Relaxed structures from a DFT study of interstitial Na at the Si core of the basal 30° Shockley partial in SiC (P63mc)

They can include metastable forms and reference structures, such as a clean host or a free molecule. Learned potentials proposed many of the starting structures, and made any amorphous part.

The defect in the dipole's cell (C448NaSi448, charge +3), relaxed in r2SCAN:
897
Lattice="19.1785 -20.1684 -0.681 18.2296 20.1684 0.7312 0 0 12.3107" pbc="T T T"
Si 11.867 0.27 0.046
Si 20.811 -2.2 0.127
C 15.39 -0.329 0.082
Si 27.621 0.613 0.14
C 17.274 -17.958 0.199
Si 20.837 -17.331 0.201
C 20.893 -5.354 0.239
Si 19.101 -4.731 0.227
C 19.047 -2.834 0.153
C 24.434 -2.798 0.173
Si 15.488 -2.217 0.188
Si 26.213 -2.15 0.2
C 15.555 -15.434 0.291
C 20.889 -15.442 0.253
Si 19.115 -14.808 0.265
C 19.142 -12.914 0.294
C 24.502 -12.927 0.316
Si 15.587 -12.287 0.327
Si 20.926 -12.291 0.294
C 15.593 -10.402 0.326
C 20.932 -10.399 0.303
Si 17.37 -9.773 0.303
Si 22.713 -9.766 0.325
C 17.36 -7.879 0.284
C 22.703 -7.864 0.317
Si 15.581 -7.261 0.299
Si 20.916 -7.248 0.283
C 15.559 -5.374 0.27
Si 13.779 -4.754 0.312
Si 24.472 -4.702 0.274
C 13.738 -2.861 0.273
Si 10.25 -2.314 0.334
C 13.807 -12.901 0.366
C 10.257 -10.387 0.426
C 26.288 -10.405 0.385
Si 12.037 -9.772 0.376
C 12.033 -7.89 0.356
Si 10.252 -7.284 0.417
Si 26.283 -7.22 0.394
C 10.249 -5.411 0.421
C 26.279 -5.306 0.36
Si 28.071 -9.773 0.453
C 28.066 -7.859 0.481
Si 8.478 -4.783 0.496
C 8.486 -2.905 0.535
C 31.684 -5.361 0.605
Si 29.91 -4.73 0.565
Si 5.001 -2.219 0.65
Si 8.668 0.253 0.593
C 3.223 -2.844 0.669
C 29.981 -2.833 0.66
Si 31.787 -2.198 0.715
C 5.077 -0.326 0.751
Si 3.328 0.315 0.782
Si 35.43 0.321 0.848
C 31.908 -0.302 0.863
C 3.428 2.203 0.878
Si 7.052 2.791 0.94
Si 30.187 0.352 0.962
C 8.849 2.117 0.989
C 30.213 2.248 1.044
Si 33.746 2.848 0.971
C 7.091 4.686 0.998
Si 5.304 5.339 0.967
Si 7.112 7.859 1.042
Si 10.697 5.299 1.122
Si 32.021 5.379 1.074
C 10.69 7.212 1.125
Si 28.495 2.993 1.159
C 28.495 4.839 1.168
Si 26.71 5.427 1.238
C 26.709 7.301 1.229
Si 12.472 7.852 1.206
Si 28.489 7.91 1.171
C 12.465 9.752 1.217
Si 24.926 10.4 1.225
C 24.929 12.282 1.222
C 25.002 2.253 1.309
C 12.496 4.685 1.258
C 23.182 4.753 1.316
Si 16.075 5.35 1.325
Si 21.402 5.374 1.338
C 16.052 7.246 1.282
C 21.384 7.265 1.306
Si 17.827 7.875 1.302
Si 23.153 7.898 1.281
C 17.818 9.764 1.291
C 23.15 9.777 1.263
Si 14.25 10.385 1.262
Si 19.597 10.397 1.291
C 14.257 12.286 1.285
C 19.604 12.292 1.3
Si 12.478 12.911 1.252
Si 17.829 12.911 1.309
Si 23.158 12.908 1.269
C 17.856 14.803 1.343
C 23.175 14.792 1.302
Si 16.085 15.434 1.344
Si 21.411 15.43 1.339
Si 25.079 0.356 1.423
C 14.338 2.191 1.419
C 19.703 2.215 1.42
Si 12.522 2.79 1.352
Si 17.914 2.839 1.422
Si 23.221 2.868 1.365
C 17.863 4.726 1.354
C 16.139 17.332 1.408
Si 17.929 17.962 1.422
C 23.349 -0.298 1.511
Si 19.801 0.322 1.525
C 18.009 19.858 1.503
C 18.054 -0.322 1.567
Si 14.448 0.301 1.596
C 19.935 -17.96 1.727
Si 18.171 -17.328 1.747
C 16.389 -2.845 1.727
C 21.728 -2.823 1.686
Si 18.145 -2.21 1.679
Si 23.498 -2.183 1.679
C 12.659 -0.349 1.691
C 18.218 -15.44 1.799
Si 16.449 -14.804 1.829
Si 21.794 -14.815 1.801
C 21.819 -12.917 1.831
Si 18.253 -12.29 1.837
C 18.26 -10.402 1.841
Si 20.039 -9.77 1.839
C 14.694 -7.879 1.847
C 20.028 -7.873 1.823
Si 18.246 -7.255 1.816
C 18.222 -5.365 1.777
C 23.58 -5.335 1.815
Si 16.438 -4.739 1.791
Si 21.779 -4.721 1.771
C 27.216 -2.724 1.814
Si 12.825 -2.23 1.804
C 16.472 -12.912 1.858
Si 12.927 -12.269 1.915
Si 23.607 -12.295 1.853
C 12.929 -10.394 1.907
C 23.609 -10.398 1.869
Si 14.704 -9.77 1.867
Si 25.393 -9.764 1.915
C 25.386 -7.851 1.921
Si 12.912 -7.265 1.883
Si 23.596 -7.235 1.86
C 12.892 -5.377 1.866
Si 11.112 -4.756 1.944
Si 27.194 -4.665 1.905
C 11.064 -2.83 1.949
Si 9.364 -9.772 1.974
C 9.362 -7.896 1.961
Si 7.589 -7.276 2.021
Si 28.965 -7.236 2.04
C 7.598 -5.399 2.045
C 28.976 -5.328 2.062
Si 5.838 -4.75 2.106
Si 7.667 -2.255 2.115
Si 32.59 -4.731 2.17
C 5.878 -2.855 2.165
C 32.65 -2.832 2.247
Si 2.352 -2.209 2.218
Si 29.06 -2.165 2.171
C 7.828 -0.365 2.195
Si 34.446 -2.204 2.278
C 2.425 -0.314 2.299
Si 0.672 0.32 2.325
Si 6.028 0.291 2.28
C 34.537 -0.308 2.38
Si 32.786 0.331 2.422
Si 27.643 0.561 2.433
C 6.128 2.176 2.447
Si 4.346 2.822 2.434
C 29.284 -0.294 2.486
C 32.855 2.22 2.507
C 4.396 4.713 2.491
Si 9.781 2.731 2.619
Si 31.106 2.871 2.58
C 9.791 4.647 2.626
C 31.13 4.756 2.621
Si 8.001 5.311 2.561
C 8.008 7.222 2.586
C 27.624 2.386 2.72
Si 29.377 5.433 2.697
C 29.38 7.305 2.703
Si 9.793 7.848 2.654
C 9.787 9.754 2.681
Si 11.57 10.388 2.748
Si 25.849 2.928 2.823
C 25.828 4.796 2.794
Si 13.393 5.331 2.798
Si 24.052 5.401 2.84
C 13.375 7.231 2.76
C 18.72 7.255 2.847
C 24.043 7.284 2.817
Si 15.153 7.865 2.81
Si 20.492 7.885 2.843
Si 25.817 7.908 2.774
C 15.145 9.757 2.807
C 20.486 9.77 2.827
C 25.815 9.78 2.757
Si 16.926 10.391 2.828
Si 22.262 10.402 2.807
C 11.57 12.296 2.776
C 16.934 12.289 2.844
C 22.268 12.291 2.811
Si 15.156 12.909 2.833
Si 20.496 12.912 2.839
C 11.606 2.138 2.895
C 22.353 2.23 2.92
Si 15.236 2.826 2.947
Si 20.572 2.85 2.945
C 15.189 4.714 2.865
C 20.525 4.736 2.888
Si 18.743 5.362 2.886
C 15.184 14.804 2.868
C 20.519 14.801 2.872
Si 18.751 15.433 2.892
C 26.048 -0.25 2.986
Si 22.44 0.337 3.03
C 17.034 2.206 2.969
C 18.8 17.329 2.951
C 15.398 -0.333 3.126
C 20.694 -0.312 3.081
Si 17.144 0.312 3.081
C 19.045 -2.834 3.232
Si 20.809 -2.2 3.203
C 17.276 -17.957 3.278
Si 20.839 -17.332 3.277
C 20.89 -15.443 3.331
Si 19.116 -14.809 3.342
C 15.56 -5.375 3.344
C 20.892 -5.355 3.316
Si 19.101 -4.731 3.305
C 13.738 -2.865 3.329
C 24.448 -2.789 3.251
Si 15.487 -2.221 3.253
Si 26.234 -2.125 3.274
Si 11.79 0.26 3.291
C 15.557 -15.433 3.369
C 13.809 -12.9 3.444
C 19.142 -12.914 3.371
C 24.5 -12.924 3.393
Si 15.588 -12.286 3.404
Si 20.927 -12.291 3.371
C 15.593 -10.402 3.401
C 20.932 -10.399 3.381
Si 17.37 -9.773 3.38
Si 22.714 -9.767 3.401
C 12.033 -7.889 3.433
C 17.36 -7.879 3.36
C 22.703 -7.864 3.393
Si 15.581 -7.261 3.376
Si 20.916 -7.248 3.36
C 26.281 -5.302 3.433
Si 13.78 -4.757 3.384
Si 24.477 -4.695 3.351
C 10.257 -10.384 3.505
C 26.287 -10.405 3.463
Si 12.038 -9.771 3.452
Si 28.07 -9.773 3.531
Si 10.252 -7.286 3.485
Si 26.284 -7.218 3.469
C 10.248 -5.414 3.491
C 28.065 -7.86 3.559
Si 8.475 -4.789 3.585
Si 29.898 -4.709 3.635
C 8.474 -2.915 3.646
Si 10.229 -2.312 3.594
C 31.675 -5.354 3.682
C 3.224 -2.844 3.741
C 29.945 -2.809 3.71
Si 5.003 -2.22 3.719
Si 31.759 -2.191 3.787
C 5.087 -0.326 3.795
Si 3.333 0.314 3.841
Si 8.594 0.268 3.839
C 31.873 -0.295 3.946
Si 35.433 0.322 3.929
Si 30.124 0.357 4.024
C 3.431 2.202 3.953
Si 7.038 2.806 4.025
Si 33.748 2.849 4.049
Si 5.301 5.344 4.045
C 8.813 2.141 4.086
C 30.211 2.246 4.119
C 7.083 4.696 4.077
Si 7.111 7.859 4.12
C 10.218 -0.505 4.156
Si 28.486 2.955 4.23
C 28.492 4.82 4.244
Si 10.699 5.299 4.197
Si 32.024 5.38 4.152
C 10.69 7.212 4.201
Si 28.488 7.914 4.25
C 12.502 4.69 4.329
Si 26.713 5.425 4.315
C 26.71 7.301 4.307
Si 12.473 7.851 4.284
C 12.465 9.752 4.295
C 23.15 9.778 4.341
Si 14.249 10.386 4.34
Si 24.926 10.402 4.302
C 24.929 12.284 4.299
Si 12.474 12.916 4.33
Si 23.159 12.908 4.345
C 24.991 2.263 4.379
Si 12.535 2.8 4.424
Si 23.216 2.87 4.438
C 17.861 4.725 4.432
C 23.179 4.755 4.393
Si 16.073 5.349 4.403
Si 21.401 5.375 4.415
C 16.051 7.245 4.36
C 21.383 7.266 4.383
Si 17.826 7.875 4.38
Si 23.152 7.899 4.358
C 17.818 9.764 4.369
Si 19.596 10.397 4.368
C 14.254 12.289 4.362
C 19.604 12.292 4.378
Si 17.829 12.911 4.388
C 17.856 14.803 4.422
C 23.176 14.793 4.374
Si 16.086 15.434 4.423
Si 21.411 15.43 4.415
Si 25.091 0.372 4.477
C 14.355 2.192 4.491
C 19.698 2.215 4.498
Si 17.91 2.837 4.5
C 16.142 17.331 4.489
Si 17.93 17.962 4.501
C 18.033 -0.321 4.646
C 23.349 -0.29 4.572
Si 19.787 0.321 4.601
C 18.011 19.857 4.584
Si 23.496 -2.177 4.746
C 12.842 -0.365 4.748
Si 14.533 0.301 4.658
C 19.938 -17.96 4.805
Si 18.173 -17.328 4.825
Si 21.779 -4.721 4.847
C 16.376 -2.842 4.805
C 21.727 -2.822 4.76
Si 18.136 -2.209 4.756
C 18.219 -15.44 4.877
Si 16.45 -14.803 4.908
Si 21.791 -14.811 4.88
C 16.472 -12.911 4.936
C 21.818 -12.914 4.909
Si 18.253 -12.29 4.915
Si 23.607 -12.295 4.931
C 18.259 -10.402 4.918
C 23.609 -10.398 4.947
Si 14.708 -9.776 4.945
Si 20.038 -9.771 4.916
C 14.705 -7.892 4.924
C 20.027 -7.873 4.9
Si 18.244 -7.255 4.893
Si 23.595 -7.236 4.934
C 12.926 -5.416 4.943
C 18.218 -5.364 4.854
C 23.579 -5.337 4.888
Si 16.433 -4.738 4.869
C 27.2 -2.735 4.886
Si 12.871 -2.258 4.878
Si 12.927 -12.268 4.993
C 12.93 -10.392 4.984
Si 25.393 -9.764 4.992
C 9.365 -7.888 5.04
C 25.385 -7.851 4.996
Si 12.929 -7.285 4.961
Si 11.152 -4.836 5.018
Si 27.188 -4.666 4.979
C 11.165 -3.006 5.018
Si 9.366 -9.768 5.052
Si 7.588 -7.277 5.101
Si 28.965 -7.232 5.115
C 7.591 -5.404 5.125
C 28.973 -5.324 5.136
Si 5.829 -4.756 5.185
Si 32.586 -4.728 5.244
C 5.846 -2.868 5.245
Si 7.604 -2.248 5.196
Si 29.025 -2.155 5.227
C 32.642 -2.83 5.316
Si 2.36 -2.209 5.296
C 7.618 -0.356 5.294
Si 34.44 -2.203 5.352
C 2.443 -0.314 5.376
Si 0.681 0.319 5.402
Si 5.931 0.308 5.372
C 29.169 -0.266 5.519
C 34.531 -0.308 5.453
Si 32.78 0.333 5.487
C 6.104 2.19 5.527
Si 4.335 2.834 5.514
C 32.853 2.221 5.583
Si 31.103 2.87 5.649
C 4.39 4.721 5.569
Si 8.003 5.312 5.638
Si 9.8 2.744 5.686
C 9.797 4.654 5.703
C 31.13 4.755 5.696
C 8.008 7.222 5.664
Si 9.793 7.848 5.732
C 27.591 2.391 5.762
Si 29.377 5.435 5.763
C 13.373 7.229 5.839
C 29.38 7.306 5.778
C 9.787 9.754 5.759
C 25.816 9.783 5.834
Si 11.57 10.389 5.825
C 10.243 -0.513 5.898
Si 25.83 2.941 5.886
C 15.187 4.713 5.946
C 25.82 4.804 5.871
Si 13.391 5.327 5.879
Si 24.047 5.406 5.916
C 18.72 7.255 5.925
C 24.041 7.287 5.895
Si 15.153 7.864 5.888
Si 20.492 7.885 5.92
Si 25.817 7.91 5.851
C 15.144 9.758 5.885
C 20.486 9.771 5.905
Si 16.925 10.392 5.906
Si 22.262 10.403 5.885
C 11.569 12.298 5.853
C 16.932 12.29 5.921
C 22.269 12.293 5.888
Si 15.154 12.911 5.911
Si 20.496 12.913 5.917
C 15.181 14.805 5.945
C 25.938 -0.283 6.013
C 11.637 2.156 5.954
C 22.351 2.23 5.996
Si 15.232 2.825 6.028
Si 20.57 2.85 6.022
C 20.525 4.736 5.965
Si 18.742 5.362 5.963
C 20.521 14.802 5.95
Si 18.752 15.434 5.97
C 18.805 17.33 6.03
Si 22.432 0.337 6.093
Si 27.584 0.566 6.051
C 17.032 2.206 6.052
C 15.39 -0.329 6.237
C 20.69 -0.313 6.151
Si 11.867 0.27 6.201
Si 17.14 0.313 6.179
C 19.041 -2.836 6.305
C 24.423 -2.802 6.327
Si 15.487 -2.218 6.343
Si 20.802 -2.202 6.274
Si 26.197 -2.14 6.323
C 17.274 -17.957 6.355
Si 20.838 -17.331 6.357
C 15.555 -15.434 6.447
C 20.89 -15.442 6.409
Si 19.116 -14.808 6.42
C 19.142 -12.914 6.449
Si 20.926 -12.291 6.449
C 17.36 -7.879 6.439
Si 20.915 -7.249 6.436
C 15.559 -5.374 6.425
C 20.891 -5.357 6.391
Si 19.099 -4.732 6.381
Si 24.468 -4.705 6.427
C 13.737 -2.861 6.428
C 13.807 -12.901 6.522
C 24.502 -12.927 6.471
Si 15.587 -12.287 6.483
C 15.593 -10.402 6.481
C 20.932 -10.399 6.458
C 26.287 -10.405 6.54
Si 12.037 -9.772 6.531
Si 17.37 -9.773 6.458
Si 22.713 -9.767 6.478
C 12.033 -7.89 6.512
C 22.702 -7.865 6.469
Si 15.581 -7.261 6.454
Si 26.282 -7.221 6.545
C 26.276 -5.306 6.509
Si 13.779 -4.755 6.467
Si 10.25 -2.314 6.49
C 10.257 -10.387 6.582
Si 28.071 -9.772 6.608
C 28.065 -7.858 6.635
Si 10.252 -7.284 6.573
C 10.249 -5.411 6.576
Si 8.478 -4.783 6.652
Si 29.896 -4.706 6.704
C 8.487 -2.905 6.69
Si 8.668 0.253 6.748
C 31.673 -5.351 6.758
C 3.224 -2.844 6.825
C 29.94 -2.802 6.769
Si 5.001 -2.219 6.805
Si 31.758 -2.194 6.855
C 5.077 -0.326 6.907
Si 3.329 0.315 6.938
C 31.873 -0.297 7.007
Si 35.427 0.322 7.003
C 3.429 2.203 7.034
Si 30.137 0.349 7.078
C 8.849 2.117 7.145
Si 7.052 2.791 7.095
Si 33.744 2.849 7.125
Si 5.304 5.339 7.122
C 30.199 2.245 7.187
C 7.091 4.686 7.153
Si 32.021 5.379 7.229
Si 7.112 7.859 7.197
Si 28.483 2.994 7.285
C 28.491 4.839 7.314
Si 10.697 5.299 7.278
C 10.69 7.212 7.28
Si 28.488 7.91 7.327
C 12.496 4.685 7.413
Si 26.707 5.43 7.39
C 16.052 7.246 7.438
C 26.708 7.303 7.384
Si 12.472 7.852 7.362
Si 23.152 7.9 7.436
C 12.465 9.753 7.373
C 17.818 9.765 7.447
C 23.149 9.778 7.419
Si 14.249 10.387 7.418
Si 19.596 10.398 7.446
Si 24.926 10.401 7.381
C 14.253 12.29 7.44
C 24.929 12.282 7.378
Si 12.473 12.918 7.407
Si 23.158 12.908 7.425
Si 25.026 0.36 7.539
C 24.989 2.258 7.453
Si 12.522 2.79 7.508
Si 23.212 2.871 7.515
C 17.863 4.726 7.51
C 23.178 4.756 7.47
Si 16.075 5.35 7.481
Si 21.4 5.375 7.493
C 21.383 7.266 7.461
Si 17.827 7.876 7.458
C 19.604 12.292 7.455
Si 17.828 12.912 7.465
C 17.855 14.804 7.498
C 23.175 14.792 7.457
Si 16.084 15.435 7.499
Si 21.411 15.43 7.495
C 14.339 2.191 7.575
C 19.702 2.215 7.576
Si 17.913 2.838 7.578
C 16.138 17.332 7.563
Si 17.928 17.962 7.577
C 18.052 -0.322 7.723
C 23.312 -0.302 7.654
Si 19.798 0.321 7.68
C 18.008 19.858 7.659
C 21.709 -2.828 7.836
Si 18.143 -2.211 7.834
Si 23.465 -2.186 7.813
C 12.66 -0.349 7.847
Si 14.449 0.301 7.752
C 19.935 -17.959 7.882
Si 18.17 -17.327 7.902
C 18.222 -5.365 7.932
Si 16.438 -4.74 7.947
Si 21.772 -4.726 7.924
C 16.388 -2.846 7.883
C 27.197 -2.74 7.944
C 18.218 -15.439 7.954
Si 16.449 -14.804 7.985
Si 21.794 -14.814 7.957
C 16.472 -12.912 8.013
C 21.819 -12.917 7.986
Si 18.253 -12.29 7.993
Si 23.607 -12.295 8.008
C 18.26 -10.402 7.996
C 23.609 -10.398 8.024
Si 14.703 -9.771 8.023
Si 20.039 -9.77 7.994
C 14.694 -7.879 8.002
C 20.029 -7.873 7.978
Si 12.912 -7.265 8.039
Si 18.246 -7.255 7.971
Si 23.592 -7.241 8.012
C 12.893 -5.378 8.021
C 23.572 -5.345 7.964
Si 12.826 -2.23 7.959
Si 12.925 -12.272 8.071
C 12.928 -10.396 8.062
Si 9.364 -9.772 8.129
Si 25.393 -9.765 8.07
C 9.362 -7.896 8.117
C 25.385 -7.852 8.075
Si 11.112 -4.756 8.099
Si 27.189 -4.677 8.05
C 11.064 -2.83 8.104
Si 7.589 -7.276 8.177
Si 28.966 -7.232 8.192
C 7.598 -5.399 8.2
C 28.975 -5.321 8.212
Si 5.838 -4.75 8.262
Si 32.585 -4.727 8.321
C 5.879 -2.855 8.32
Si 7.667 -2.255 8.27
Si 29.049 -2.17 8.299
C 7.828 -0.365 8.35
Si 27.597 0.614 8.343
C 32.638 -2.827 8.391
Si 2.352 -2.209 8.373
Si 34.439 -2.203 8.428
Si 6.028 0.291 8.435
C 2.424 -0.314 8.454
C 34.524 -0.307 8.529
Si 0.671 0.32 8.48
C 29.225 -0.275 8.627
Si 32.769 0.332 8.565
C 6.128 2.176 8.602
Si 4.346 2.822 8.589
C 4.396 4.713 8.646
C 32.846 2.22 8.659
Si 31.096 2.868 8.726
Si 8.001 5.311 8.716
C 8.008 7.222 8.741
C 27.609 2.382 8.846
Si 9.781 2.731 8.775
C 9.791 4.647 8.781
C 31.126 4.752 8.773
Si 29.371 5.424 8.85
Si 9.793 7.849 8.809
C 9.787 9.755 8.837
C 25.823 4.797 8.946
C 13.375 7.231 8.916
C 29.377 7.298 8.859
Si 25.816 7.907 8.93
C 25.815 9.78 8.912
Si 11.57 10.389 8.903
C 11.57 12.299 8.931
C 11.606 2.138 9.05
Si 25.839 2.931 8.965
C 15.189 4.714 9.02
C 20.525 4.736 9.043
Si 13.394 5.331 8.954
Si 18.743 5.361 9.042
Si 24.049 5.403 8.994
C 18.72 7.255 9.003
C 24.042 7.285 8.972
Si 15.153 7.865 8.965
Si 20.492 7.885 8.998
C 15.144 9.758 8.962
C 20.486 9.771 8.983
Si 16.925 10.392 8.984
Si 22.262 10.402 8.963
C 16.932 12.29 8.999
C 22.268 12.291 8.966
Si 15.154 12.911 8.988
Si 20.495 12.912 8.995
C 15.18 14.806 9.022
C 20.518 14.801 9.028
Si 18.75 15.433 9.047
C 25.989 -0.251 9.052
C 17.035 2.206 9.126
C 22.355 2.23 9.077
Si 15.236 2.826 9.102
Si 20.572 2.849 9.101
C 18.8 17.329 9.106
C 20.692 -0.313 9.239
Si 17.145 0.312 9.238
Si 22.433 0.336 9.185
Si 26.128 -2.199 9.338
C 15.399 -0.333 9.283
C 17.272 -17.957 9.431
Si 20.839 -17.331 9.432
C 19.043 -2.835 9.388
C 24.388 -2.817 9.392
Si 15.488 -2.221 9.409
Si 20.804 -2.201 9.36
Si 11.79 0.26 9.446
C 15.554 -15.434 9.523
C 20.89 -15.442 9.486
Si 19.116 -14.809 9.497
C 19.142 -12.914 9.527
C 24.5 -12.924 9.549
Si 20.927 -12.291 9.527
C 20.932 -10.399 9.536
Si 17.37 -9.773 9.535
C 17.361 -7.879 9.515
C 22.703 -7.865 9.549
Si 15.581 -7.262 9.531
Si 20.915 -7.249 9.516
C 15.56 -5.375 9.5
C 20.891 -5.356 9.473
Si 13.78 -4.757 9.539
Si 19.099 -4.731 9.461
Si 24.459 -4.719 9.503
C 13.739 -2.865 9.485
C 13.807 -12.902 9.599
Si 15.587 -12.287 9.559
C 15.593 -10.403 9.556
C 26.288 -10.404 9.618
Si 12.037 -9.773 9.607
Si 22.713 -9.768 9.557
C 12.033 -7.89 9.589
Si 10.252 -7.286 9.641
Si 26.282 -7.221 9.624
C 10.248 -5.414 9.647
C 26.275 -5.303 9.587
C 10.256 -10.387 9.66
Si 28.071 -9.772 9.686
C 28.066 -7.856 9.713
Si 8.476 -4.789 9.74
Si 10.23 -2.312 9.75
C 31.675 -5.353 9.836
Si 29.898 -4.713 9.786
C 8.474 -2.915 9.801
C 3.224 -2.844 9.896
C 29.946 -2.804 9.862
Si 5.003 -2.219 9.874
Si 31.765 -2.191 9.938
C 5.087 -0.326 9.95
Si 3.332 0.314 9.996
Si 8.594 0.268 9.995
C 31.869 -0.296 10.098
Si 35.428 0.322 10.08
C 3.431 2.202 10.108
Si 30.137 0.37 10.189
C 8.813 2.141 10.241
Si 7.038 2.807 10.18
Si 33.743 2.848 10.202
C 7.083 4.697 10.233
Si 5.301 5.344 10.201
C 10.218 -0.505 10.311
C 30.208 2.246 10.274
Si 32.021 5.378 10.306
Si 7.112 7.859 10.275
Na 27.632 -0.614 10.389
Si 28.476 2.929 10.383
C 28.484 4.8 10.398
Si 10.699 5.299 10.352
C 10.69 7.212 10.356
Si 12.473 7.851 10.439
Si 28.487 7.911 10.405
C 25 2.269 10.535
C 12.502 4.69 10.484
C 23.181 4.756 10.549
Si 26.71 5.419 10.469
C 16.051 7.245 10.515
C 21.383 7.266 10.539
C 26.71 7.296 10.461
Si 17.826 7.875 10.535
Si 23.152 7.899 10.514
C 12.465 9.752 10.45
C 17.818 9.764 10.524
C 23.15 9.778 10.496
Si 14.249 10.387 10.495
Si 19.596 10.397 10.524
Si 24.926 10.401 10.458
C 14.254 12.289 10.517
C 19.604 12.292 10.533
C 24.929 12.283 10.454
Si 12.474 12.917 10.485
Si 17.828 12.912 10.543
Si 23.158 12.908 10.5
C 23.176 14.793 10.53
Si 25.083 0.387 10.624
C 14.355 2.192 10.647
Si 12.535 2.8 10.579
Si 23.219 2.872 10.594
C 17.862 4.725 10.588
Si 16.074 5.349 10.559
Si 21.401 5.375 10.57
C 17.855 14.803 10.576
Si 16.084 15.434 10.576
Si 21.411 15.43 10.57
C 16.138 17.332 10.639
C 23.358 -0.294 10.73
C 19.702 2.215 10.655
Si 17.912 2.837 10.656
Si 17.928 17.963 10.654
C 18.007 19.858 10.737
C 18.037 -0.32 10.804
Si 14.533 0.301 10.813
Si 19.792 0.321 10.762
C 21.725 -2.822 10.919
Si 18.138 -2.209 10.914
Si 23.489 -2.18 10.912
C 12.843 -0.365 10.904
C 19.937 -17.961 10.959
Si 18.171 -17.328 10.979
C 18.218 -15.44 11.031
Si 21.791 -14.811 11.035
Si 18.244 -7.255 11.049
C 18.219 -5.364 11.011
C 23.576 -5.341 11.048
Si 16.433 -4.738 11.025
Si 21.777 -4.722 11.004
C 16.378 -2.842 10.962
Si 12.872 -2.258 11.033
Si 16.449 -14.804 11.062
C 16.472 -12.912 11.091
C 21.818 -12.914 11.064
Si 12.926 -12.272 11.147
Si 18.253 -12.29 11.07
Si 23.607 -12.295 11.086
C 12.929 -10.395 11.14
C 18.259 -10.402 11.074
C 23.609 -10.398 11.103
Si 14.708 -9.777 11.1
Si 20.038 -9.77 11.072
Si 25.393 -9.764 11.148
C 14.705 -7.892 11.08
C 20.027 -7.873 11.057
Si 12.929 -7.285 11.116
Si 23.594 -7.239 11.093
C 12.927 -5.417 11.098
Si 27.187 -4.678 11.14
C 27.199 -2.761 11.054
Si 9.366 -9.768 11.207
C 9.365 -7.888 11.195
C 25.386 -7.85 11.154
Si 11.152 -4.836 11.173
C 11.166 -3.006 11.174
Si 7.588 -7.278 11.256
Si 28.967 -7.235 11.272
C 7.59 -5.404 11.281
C 28.978 -5.324 11.294
Si 5.828 -4.756 11.34
Si 32.588 -4.731 11.399
C 5.846 -2.868 11.4
Si 7.604 -2.247 11.351
C 7.618 -0.356 11.449
C 32.644 -2.831 11.471
Si 2.359 -2.208 11.451
Si 29.111 -2.23 11.458
Si 34.444 -2.204 11.506
C 2.442 -0.313 11.53
Si 5.931 0.308 11.527
C 34.534 -0.308 11.605
Si 0.679 0.319 11.556
Si 32.786 0.332 11.643
C 6.104 2.19 11.683
C 32.851 2.22 11.738
Si 4.335 2.834 11.669
C 4.39 4.721 11.724
C 29.224 -0.262 11.763
Si 9.8 2.744 11.842
Si 31.103 2.87 11.808
Si 8.003 5.312 11.793
C 8.008 7.222 11.819
C 9.797 4.654 11.858
C 31.128 4.754 11.851
Si 29.373 5.425 11.918
C 29.378 7.299 11.931
Si 9.793 7.848 11.887
C 9.787 9.754 11.914
C 27.602 2.384 11.95
C 25.823 4.8 12.029
Si 13.391 5.327 12.035
C 13.373 7.229 11.994
C 24.042 7.286 12.05
Si 15.153 7.864 12.043
Si 25.817 7.908 12.006
C 15.144 9.757 12.039
C 25.816 9.781 11.989
Si 11.57 10.388 11.98
Si 22.262 10.403 12.04
C 11.571 12.297 12.009
C 22.269 12.293 12.043
C 10.243 -0.513 12.054
C 11.637 2.157 12.109
Si 25.838 2.935 12.053
C 15.188 4.713 12.101
C 20.527 4.735 12.121
Si 18.744 5.361 12.119
Si 24.05 5.404 12.073
C 18.721 7.255 12.08
Si 20.493 7.885 12.076
C 20.486 9.771 12.061
Si 16.926 10.391 12.061
C 16.933 12.289 12.076
Si 15.155 12.91 12.066
Si 20.496 12.913 12.072
C 15.183 14.804 12.1
C 20.52 14.802 12.105
Si 18.752 15.434 12.124
C 25.993 -0.269 12.183
C 17.032 2.206 12.207
C 22.36 2.229 12.154
Si 15.232 2.825 12.183
Si 20.575 2.849 12.179
C 18.803 17.33 12.184
C 20.705 -0.312 12.313
Si 17.141 0.313 12.335
Si 22.452 0.337 12.26
